Relaxed structures from a DFT study of Sc on Ir's site at the 1/2⟨110⟩ 60° dislocation in Ir (Fm-3m)

They can include metastable forms and reference structures, such as a clean host or a free molecule. Learned potentials proposed many of the starting structures, and made any amorphous part.

The defect in the dipole's cell (Ir629Sc), relaxed in PBEsol with the first 420 atoms held:
630
Lattice="41.2196 0 -0.6772 1.2199 26.5685 0.7014 0 0 8.1259" pbc="T T T"
Ir 29.19 1.041 -0.292
Ir 24.336 1.26 -0.314
Ir 30.854 3.17 -0.224
Ir 26.027 3.374 -0.24
Ir 32.51 5.323 -0.163
Ir 27.737 5.492 -0.171
Ir 22.82 5.698 -0.175
Ir 37.247 5.254 -0.142
Ir 34.148 7.5 -0.118
Ir 38.822 7.468 -0.115
Ir 29.502 7.641 -0.119
Ir 24.94 7.872 -0.109
Ir 20.484 8.04 -0.073
Ir 35.735 9.694 -0.085
Ir 40.367 9.702 -0.11
Ir 31.114 9.81 -0.072
Ir 26.536 10.019 -0.053
Ir 16.011 7.983 0.024
Ir 21.998 10.23 -0.01
Ir 32.693 11.983 -0.032
Ir 28.119 12.183 -0.007
Ir 23.564 12.403 0.025
Ir 29.71 14.351 0.036
Ir 17.475 10.246 0.074
Ir 19.005 12.484 0.07
Ir 25.146 14.57 0.064
Ir 15.953 14.682 0.139
Ir 20.551 14.695 0.09
Ir 31.289 16.51 0.081
Ir 26.728 16.74 0.107
Ir 22.118 16.889 0.12
Ir 12.946 10.178 0.213
Ir 14.444 12.432 0.158
Ir 11.351 14.57 0.23
Ir 28.342 18.902 0.157
Ir 23.715 19.074 0.159
Ir 30.177 21.048 0.21
Ir 25.382 21.24 0.206
Ir 11.497 7.925 0.259
Ir 9.859 12.287 0.304
Ir 31.897 23.159 0.285
Ir 27.056 23.379 0.269
Ir 28.732 25.497 0.338
Ir 23.893 25.694 0.313
Ir 8.376 9.992 0.387
Ir 2.274 7.549 0.544
Ir 6.922 7.704 0.468
Ir 3.773 9.811 0.503
Ir 0.762 5.301 0.563
Ir 5.506 5.436 0.586
Ir 8.803 3.365 0.669
Ir 10.305 5.602 0.677
Ir 12.145 1.304 0.775
Ir 17.028 1.386 0.948
Ir 13.699 3.519 0.879
Ir 21.9 1.357 1.022
Ir 18.641 3.585 1.041
Ir 31.609 0.943 1.074
Ir 26.766 1.15 1.052
Ir 33.252 3.097 1.143
Ir 28.447 3.265 1.122
Ir 23.597 3.489 1.104
Ir 15.245 5.711 1.092
Ir 34.88 5.274 1.2
Ir 39.614 5.263 1.228
Ir 30.131 5.398 1.186
Ir 25.317 5.599 1.183
Ir 20.22 5.746 1.175
Ir 36.484 7.469 1.239
Ir 41.159 7.496 1.235
Ir 31.819 7.558 1.235
Ir 27.206 7.746 1.238
Ir 18.258 8.008 1.315
Ir 22.705 7.995 1.259
Ir 33.421 9.737 1.276
Ir 38.051 9.682 1.26
Ir 28.818 9.905 1.289
Ir 24.265 10.141 1.319
Ir 34.992 11.925 1.309
Ir 30.401 12.073 1.334
Ir 19.733 10.259 1.379
Ir 25.842 12.299 1.363
Ir 21.284 12.469 1.398
Ir 31.987 14.239 1.375
Ir 27.432 14.466 1.405
Ir 22.851 14.649 1.43
Ir 13.752 7.978 1.495
Ir 15.216 10.219 1.49
Ir 16.726 12.467 1.462
Ir 13.652 14.636 1.533
Ir 18.251 14.704 1.465
Ir 29.015 16.632 1.451
Ir 24.428 16.827 1.468
Ir 15.171 16.891 1.512
Ir 19.802 16.921 1.481
Ir 30.62 18.785 1.506
Ir 26.037 19 1.513
Ir 16.707 19.131 1.51
Ir 21.382 19.122 1.511
Ir 13.537 21.285 1.504
Ir 18.272 21.353 1.531
Ir 15.081 23.522 1.514
Ir 11.82 25.629 1.454
Ir 12.154 12.372 1.579
Ir 27.77 21.151 1.564
Ir 23.007 21.306 1.554
Ir 29.471 23.274 1.63
Ir 24.653 23.467 1.613
Ir 19.867 23.557 1.579
Ir 16.652 25.742 1.564
Ir 21.483 25.749 1.647
Ir 9.222 7.81 1.74
Ir 10.664 10.097 1.656
Ir 31.159 25.386 1.703
Ir 26.309 25.604 1.682
Ir 6.079 9.893 1.807
Ir 3.131 5.362 1.928
Ir 4.603 7.618 1.871
Ir 1.461 9.747 1.895
Ir 6.399 3.274 1.99
Ir 7.892 5.521 1.958
Ir 9.719 1.218 2.072
Ir 11.224 3.461 2.081
Ir 14.583 1.353 2.225
Ir 19.468 1.397 2.347
Ir 16.165 3.555 2.34
Ir 12.782 5.647 2.277
Ir 29.19 1.041 2.416
Ir 24.336 1.26 2.395
Ir 21.138 3.581 2.435
Ir 30.854 3.17 2.485
Ir 26.027 3.374 2.469
Ir 32.51 5.323 2.546
Ir 27.737 5.492 2.538
Ir 17.706 5.741 2.507
Ir 22.82 5.698 2.534
Ir 37.247 5.254 2.567
Ir 34.148 7.5 2.59
Ir 38.822 7.468 2.594
Ir 29.502 7.641 2.589
Ir 24.94 7.872 2.6
Ir 20.484 8.04 2.636
Ir 35.735 9.694 2.624
Ir 40.367 9.702 2.598
Ir 31.114 9.81 2.636
Ir 16.011 7.983 2.732
Ir 26.536 10.019 2.656
Ir 21.998 10.23 2.698
Ir 32.693 11.983 2.677
Ir 28.119 12.183 2.702
Ir 23.564 12.403 2.733
Ir 29.71 14.351 2.745
Ir 17.475 10.246 2.783
Ir 19.005 12.484 2.778
Ir 25.146 14.57 2.772
Ir 15.953 14.682 2.848
Ir 20.551 14.695 2.799
Ir 31.289 16.51 2.79
Ir 26.728 16.74 2.816
Ir 17.486 16.921 2.847
Ir 22.118 16.889 2.828
Ir 12.688 23.464 2.837
Ir 12.946 10.178 2.922
Ir 14.444 12.432 2.867
Ir 11.351 14.57 2.938
Ir 12.857 16.839 2.896
Ir 28.342 18.902 2.866
Ir 14.371 19.093 2.871
Ir 19.045 19.142 2.863
Ir 23.715 19.074 2.867
Ir 30.177 21.048 2.919
Ir 25.382 21.24 2.915
Ir 15.905 21.333 2.87
Ir 20.639 21.343 2.898
Ir 17.475 23.554 2.904
Ir 14.233 25.7 2.857
Ir 11.497 7.925 2.968
Ir 9.859 12.287 3.013
Ir 31.897 23.159 2.993
Ir 27.056 23.379 2.977
Ir 22.258 23.529 2.953
Ir 28.732 25.497 3.046
Ir 23.893 25.694 3.022
Ir 19.07 25.762 2.969
Ir 8.376 9.992 3.096
Ir 6.922 7.704 3.177
Ir 3.773 9.811 3.212
Ir 0.762 5.301 3.272
Ir 5.506 5.436 3.295
Ir 2.274 7.549 3.253
Ir 8.803 3.365 3.377
Ir 10.305 5.602 3.386
Ir 12.145 1.304 3.484
Ir 13.699 3.519 3.587
Ir 17.028 1.386 3.657
Ir 21.9 1.357 3.731
Ir 18.641 3.585 3.749
Ir 31.609 0.943 3.783
Ir 26.766 1.15 3.761
Ir 28.447 3.265 3.831
Ir 23.597 3.489 3.813
Ir 15.245 5.711 3.801
Ir 33.252 3.097 3.852
Ir 34.88 5.274 3.908
Ir 39.614 5.263 3.937
Ir 30.131 5.398 3.894
Ir 25.317 5.599 3.892
Ir 20.22 5.746 3.883
Ir 36.484 7.469 3.947
Ir 41.159 7.496 3.944
Ir 31.819 7.558 3.943
Ir 27.206 7.746 3.947
Ir 18.258 8.008 4.023
Ir 22.705 7.995 3.968
Ir 33.421 9.737 3.985
Ir 38.051 9.682 3.968
Ir 28.818 9.905 3.998
Ir 24.265 10.141 4.028
Ir 34.992 11.925 4.018
Ir 30.401 12.073 4.043
Ir 19.733 10.259 4.088
Ir 25.842 12.299 4.071
Ir 21.284 12.469 4.106
Ir 31.987 14.239 4.084
Ir 27.432 14.466 4.114
Ir 22.851 14.649 4.139
Ir 13.752 7.978 4.203
Ir 15.216 10.219 4.199
Ir 16.726 12.467 4.17
Ir 13.652 14.636 4.241
Ir 18.251 14.704 4.174
Ir 29.015 16.632 4.16
Ir 24.428 16.827 4.177
Ir 15.171 16.891 4.221
Ir 19.802 16.921 4.19
Ir 30.62 18.785 4.215
Ir 26.037 19 4.222
Ir 16.707 19.132 4.218
Ir 21.382 19.122 4.219
Ir 13.537 21.285 4.213
Ir 18.272 21.353 4.239
Ir 15.081 23.522 4.222
Ir 11.82 25.629 4.163
Ir 12.154 12.372 4.288
Ir 27.77 21.151 4.273
Ir 23.007 21.306 4.263
Ir 29.471 23.274 4.339
Ir 24.653 23.467 4.322
Ir 19.867 23.557 4.287
Ir 16.652 25.742 4.273
Ir 9.222 7.81 4.449
Ir 10.664 10.097 4.365
Ir 31.159 25.386 4.411
Ir 26.309 25.604 4.39
Ir 21.483 25.749 4.355
Ir 6.079 9.893 4.516
Ir 3.131 5.362 4.637
Ir 4.603 7.618 4.579
Ir 1.461 9.747 4.604
Ir 6.399 3.274 4.699
Ir 7.892 5.521 4.667
Ir 9.719 1.218 4.78
Ir 11.224 3.461 4.79
Ir 14.583 1.353 4.933
Ir 16.165 3.555 5.048
Ir 12.782 5.647 4.985
Ir 29.19 1.041 5.125
Ir 24.336 1.26 5.103
Ir 19.468 1.397 5.056
Ir 21.138 3.581 5.144
Ir 30.854 3.17 5.194
Ir 26.027 3.374 5.178
Ir 27.737 5.492 5.246
Ir 17.706 5.741 5.216
Ir 22.82 5.698 5.243
Ir 32.51 5.323 5.254
Ir 37.247 5.254 5.275
Ir 34.148 7.5 5.299
Ir 38.822 7.468 5.302
Ir 29.502 7.641 5.298
Ir 24.94 7.872 5.308
Ir 20.484 8.04 5.344
Ir 35.735 9.694 5.333
Ir 40.367 9.702 5.307
Ir 31.114 9.81 5.345
Ir 16.011 7.983 5.441
Ir 26.536 10.019 5.365
Ir 21.998 10.23 5.407
Ir 32.693 11.983 5.385
Ir 28.119 12.183 5.411
Ir 23.564 12.403 5.442
Ir 17.475 10.246 5.492
Ir 19.005 12.484 5.487
Ir 29.71 14.351 5.454
Ir 25.146 14.57 5.481
Ir 20.551 14.695 5.508
Ir 31.289 16.51 5.499
Ir 26.728 16.74 5.525
Ir 22.118 16.889 5.537
Ir 12.688 23.464 5.546
Ir 12.946 10.178 5.63
Ir 14.444 12.432 5.576
Ir 11.351 14.57 5.647
Ir 15.953 14.682 5.556
Ir 12.857 16.839 5.605
Ir 17.486 16.921 5.556
Ir 28.342 18.902 5.574
Ir 14.371 19.093 5.58
Ir 19.045 19.142 5.572
Ir 23.715 19.074 5.576
Ir 30.177 21.048 5.628
Ir 25.382 21.24 5.623
Ir 15.905 21.333 5.579
Ir 20.639 21.343 5.607
Ir 17.475 23.554 5.613
Ir 14.233 25.7 5.565
Ir 11.497 7.925 5.676
Ir 9.859 12.287 5.722
Ir 31.897 23.159 5.702
Ir 27.056 23.379 5.686
Ir 22.258 23.529 5.662
Ir 23.893 25.694 5.73
Ir 19.07 25.762 5.678
Ir 8.376 9.992 5.804
Ir 28.732 25.497 5.755
Ir 6.922 7.704 5.885
Ir 3.773 9.811 5.921
Ir 0.762 5.301 5.981
Ir 5.506 5.436 6.003
Ir 2.274 7.549 5.961
Ir 8.803 3.365 6.086
Ir 10.305 5.602 6.094
Ir 12.145 1.304 6.192
Ir 13.699 3.519 6.296
Ir 17.028 1.386 6.366
Ir 21.9 1.357 6.439
Ir 31.609 0.943 6.492
Ir 26.766 1.15 6.47
Ir 28.447 3.265 6.539
Ir 23.597 3.489 6.521
Ir 18.641 3.585 6.458
Ir 15.245 5.711 6.509
Ir 33.252 3.097 6.561
Ir 34.88 5.274 6.617
Ir 39.614 5.263 6.645
Ir 30.131 5.398 6.603
Ir 25.317 5.599 6.6
Ir 20.22 5.746 6.592
Ir 36.484 7.469 6.656
Ir 41.159 7.496 6.652
Ir 31.819 7.558 6.652
Ir 27.206 7.746 6.655
Ir 18.258 8.008 6.732
Ir 22.705 7.995 6.677
Ir 33.421 9.737 6.694
Ir 38.051 9.682 6.677
Ir 28.818 9.905 6.707
Ir 24.265 10.141 6.737
Ir 34.992 11.925 6.726
Ir 19.733 10.259 6.796
Ir 30.401 12.073 6.752
Ir 25.842 12.299 6.78
Ir 21.284 12.469 6.815
Ir 31.987 14.239 6.792
Ir 27.432 14.466 6.823
Ir 22.851 14.649 6.848
Ir 13.752 7.978 6.912
Ir 15.216 10.219 6.908
Ir 16.726 12.467 6.879
Ir 18.251 14.704 6.882
Ir 29.015 16.632 6.869
Ir 24.428 16.827 6.886
Ir 15.171 16.891 6.929
Ir 19.802 16.921 6.899
Ir 30.62 18.785 6.923
Ir 26.037 19 6.931
Ir 16.707 19.132 6.927
Ir 21.382 19.122 6.928
Ir 13.537 21.285 6.922
Ir 18.272 21.353 6.948
Ir 15.081 23.522 6.931
Ir 11.82 25.629 6.871
Ir 12.154 12.372 6.997
Ir 13.652 14.636 6.95
Ir 27.77 21.151 6.981
Ir 23.007 21.306 6.971
Ir 29.471 23.274 7.048
Ir 24.653 23.467 7.03
Ir 19.867 23.557 6.996
Ir 16.652 25.742 6.982
Ir 10.664 10.097 7.074
Ir 31.159 25.386 7.12
Ir 26.309 25.604 7.099
Ir 21.483 25.749 7.064
Ir 9.222 7.81 7.158
Ir 6.079 9.893 7.224
Ir 3.131 5.362 7.346
Ir 4.603 7.618 7.288
Ir 1.461 9.747 7.313
Ir 6.399 3.274 7.407
Ir 7.892 5.521 7.376
Ir 9.719 1.218 7.489
Ir 11.224 3.461 7.498
Ir 14.583 1.353 7.642
Ir 12.782 5.647 7.694
Ir 19.468 1.397 7.765
Ir 16.165 3.555 7.757
Ir 21.138 3.581 7.852
Ir 17.706 5.741 7.925
Ir 12.857 16.839 8.313
Ir 17.486 16.921 8.265
Ir 14.371 19.093 8.289
Ir 19.045 19.142 8.28
Ir 15.905 21.333 8.287
Ir 20.639 21.343 8.316
Ir 12.688 23.464 8.254
Ir 17.475 23.554 8.321
Ir 14.233 25.7 8.274
Ir 22.258 23.529 8.371
Ir 19.07 25.762 8.387
Ir 34.016 0.878 -0.266
Ir 38.837 0.862 -0.212
Ir 35.642 3.06 -0.197
Ir 40.432 3.061 -0.127
Ir 37.293 11.902 -0.064
Ir 38.828 14.132 -0.056
Ir 40.344 16.359 -0.081
Ir 34.266 14.157 0.003
Ir 35.823 16.351 0.029
Ir 41.783 18.632 -0.015
Ir 37.311 18.577 0.09
Ir 32.865 18.651 0.139
Ir 35.179 20.876 0.207
Ir 40.168 20.869 0.209
Ir 36.803 23.02 0.322
Ir 5.271 12.088 0.447
Ir 6.762 14.384 0.36
Ir 3.667 16.465 0.446
Ir 41.697 23.075 0.376
Ir 38.447 25.217 0.406
Ir 33.586 25.287 0.36
Ir 2.174 14.212 0.511
Ir 2.457 0.941 0.617
Ir 3.994 3.188 0.611
Ir 0.672 11.951 0.553
Ir 7.293 1.124 0.683
Ir 36.423 0.854 1.108
Ir 38.034 3.05 1.182
Ir 39.591 11.912 1.265
Ir 36.547 14.122 1.333
Ir 41.106 14.154 1.254
Ir 38.087 16.352 1.337
Ir 2.123 25.242 1.298
Ir 33.558 16.403 1.413
Ir 39.542 18.619 1.403
Ir 5.491 23.208 1.425
Ir 6.995 25.455 1.398
Ir 35.089 18.573 1.475
Ir 12.039 19.035 1.535
Ir 4.032 20.965 1.482
Ir 8.811 21.143 1.502
Ir 10.296 23.39 1.467
Ir 9.055 14.483 1.645
Ir 10.548 16.768 1.583
Ir 7.401 18.87 1.62
Ir 32.627 20.94 1.566
Ir 37.69 20.86 1.58
Ir 7.566 12.186 1.733
Ir 5.955 16.579 1.703
Ir 39.278 23.036 1.708
Ir 34.326 23.061 1.652
Ir 36.015 25.227 1.734
Ir 4.47 14.285 1.792
Ir 2.834 18.656 1.811
Ir 40.873 25.26 1.813
Ir 0.053 0.868 1.917
Ir 1.6 3.115 1.939
Ir 2.971 12.012 1.86
Ir 1.39 16.402 1.885
Ir 4.869 1.027 2.007
Ir 1.401 20.933 2.294
Ir 34.015 0.878 2.443
Ir 38.844 0.85 2.5
Ir 35.641 3.058 2.512
Ir 40.429 3.063 2.581
Ir 37.293 11.902 2.645
Ir 40.347 16.376 2.633
Ir 38.826 14.132 2.654
Ir 34.266 14.157 2.711
Ir 35.823 16.35 2.737
Ir 41.808 18.653 2.659
Ir 3.052 23.06 2.737
Ir 4.549 25.341 2.716
Ir 32.865 18.65 2.848
Ir 37.312 18.565 2.798
Ir 7.896 23.306 2.799
Ir 9.411 25.547 2.78
Ir 9.718 18.96 2.919
Ir 35.198 20.883 2.92
Ir 40.2 20.875 2.926
Ir 6.44 21.053 2.866
Ir 11.179 21.22 2.859
Ir 8.247 16.68 2.989
Ir 36.804 23.033 3.033
Ir 6.764 14.378 3.067
Ir 3.668 16.482 3.145
Ir 5.098 18.769 3.052
Ir 41.721 23.069 3.091
Ir 38.44 25.22 3.113
Ir 33.586 25.288 3.068
Ir 5.272 12.086 3.155
Ir 2.174 14.211 3.223
Ir 2.457 0.937 3.324
Ir 3.993 3.187 3.32
Ir 0.671 11.95 3.261
Ir 7.291 1.123 3.39
Ir 36.423 0.851 3.819
Ir 38.032 3.05 3.886
Ir 39.591 11.912 3.974
Ir 36.547 14.123 4.042
Ir 41.106 14.157 3.962
Ir 38.087 16.351 4.047
Ir 2.127 25.242 4.012
Ir 33.558 16.404 4.122
Ir 39.547 18.62 4.107
Ir 5.487 23.206 4.134
Ir 6.992 25.453 4.105
Ir 35.088 18.575 4.183
Ir 12.039 19.034 4.244
Ir 4.042 20.95 4.202
Ir 8.809 21.143 4.208
Ir 10.302 23.39 4.174
Ir 10.548 16.768 4.292
Ir 7.404 18.867 4.324
Ir 32.626 20.939 4.27
Ir 37.678 20.857 4.263
Ir 7.566 12.187 4.443
Ir 9.056 14.483 4.354
Ir 5.957 16.576 4.407
Ir 39.272 23.034 4.407
Ir 34.324 23.062 4.359
Ir 36.015 25.225 4.446
Ir 4.471 14.285 4.496
Ir 40.864 25.258 4.498
Ir 0.049 0.869 4.626
Ir 1.601 3.114 4.647
Ir 2.972 12.01 4.567
Ir 1.386 16.411 4.593
Ir 2.833 18.649 4.553
Ir 4.868 1.026 4.713
Ir 1.403 20.922 4.99
Ir 34.016 0.878 5.152
Ir 38.837 0.862 5.21
Ir 35.641 3.06 5.22
Ir 40.432 3.061 5.29
Ir 40.345 16.379 5.345
Ir 37.293 11.902 5.353
Ir 38.825 14.131 5.363
Ir 34.266 14.157 5.42
Ir 35.824 16.352 5.445
Ir 41.803 18.671 5.377
Ir 4.547 25.337 5.425
Ir 37.311 18.574 5.506
Ir 3.032 23.04 5.467
Ir 7.9 23.308 5.505
Ir 9.411 25.547 5.488
Ir 32.865 18.651 5.557
Ir 9.715 18.958 5.63
Ir 35.173 20.879 5.633
Ir 40.157 20.876 5.635
Ir 6.458 21.058 5.552
Ir 11.174 21.22 5.566
Ir 8.246 16.68 5.699
Ir 36.805 23.017 5.744
Ir 6.762 14.385 5.777
Ir 3.676 16.45 5.838
Ir 5.109 18.764 5.751
Ir 41.694 23.088 5.808
Ir 38.443 25.217 5.824
Ir 33.586 25.287 5.777
Ir 5.271 12.088 5.863
Ir 2.173 14.21 5.931
Ir 2.455 0.939 6.031
Ir 3.995 3.188 6.029
Ir 0.671 11.951 5.97
Ir 7.295 1.124 6.099
Ir 36.425 0.85 6.526
Ir 38.034 3.05 6.598
Ir 39.59 11.91 6.682
Ir 41.106 14.154 6.667
Ir 2.135 25.241 6.72
Ir 36.546 14.122 6.751
Ir 33.558 16.404 6.831
Ir 38.085 16.355 6.755
Ir 39.555 18.617 6.815
Ir 5.487 23.209 6.837
Ir 7.002 25.457 6.812
Ir 35.091 18.573 6.891
Ir 4.138 20.916 6.933
Ir 8.808 21.143 6.918
Ir 10.296 23.39 6.883
Ir 10.548 16.768 7
Ir 7.404 18.868 7.035
Ir 12.039 19.034 6.952
Ir 32.634 20.941 6.982
Ir 37.749 20.856 6.984
Ir 9.055 14.483 7.063
Ir 5.954 16.579 7.123
Ir 39.311 23.04 7.123
Ir 34.332 23.061 7.069
Ir 7.565 12.187 7.151
Ir 4.47 14.284 7.208
Ir 2.885 18.595 7.221
Ir 36.014 25.225 7.153
Ir 40.892 25.246 7.22
Ir 0.046 0.868 7.333
Ir 2.972 12.01 7.277
Ir 1.386 16.421 7.301
Ir 4.869 1.027 7.422
Ir 1.601 3.114 7.356
Sc 1.517 20.896 7.709
Ir 4.588 25.37 8.129
Ir 3.111 23.106 8.176
Ir 7.897 23.305 8.217
Ir 9.411 25.547 8.197
Ir 9.714 18.96 8.338
Ir 6.453 21.055 8.289
Ir 11.176 21.22 8.276
Ir 8.245 16.68 8.408
Ir 5.099 18.784 8.472
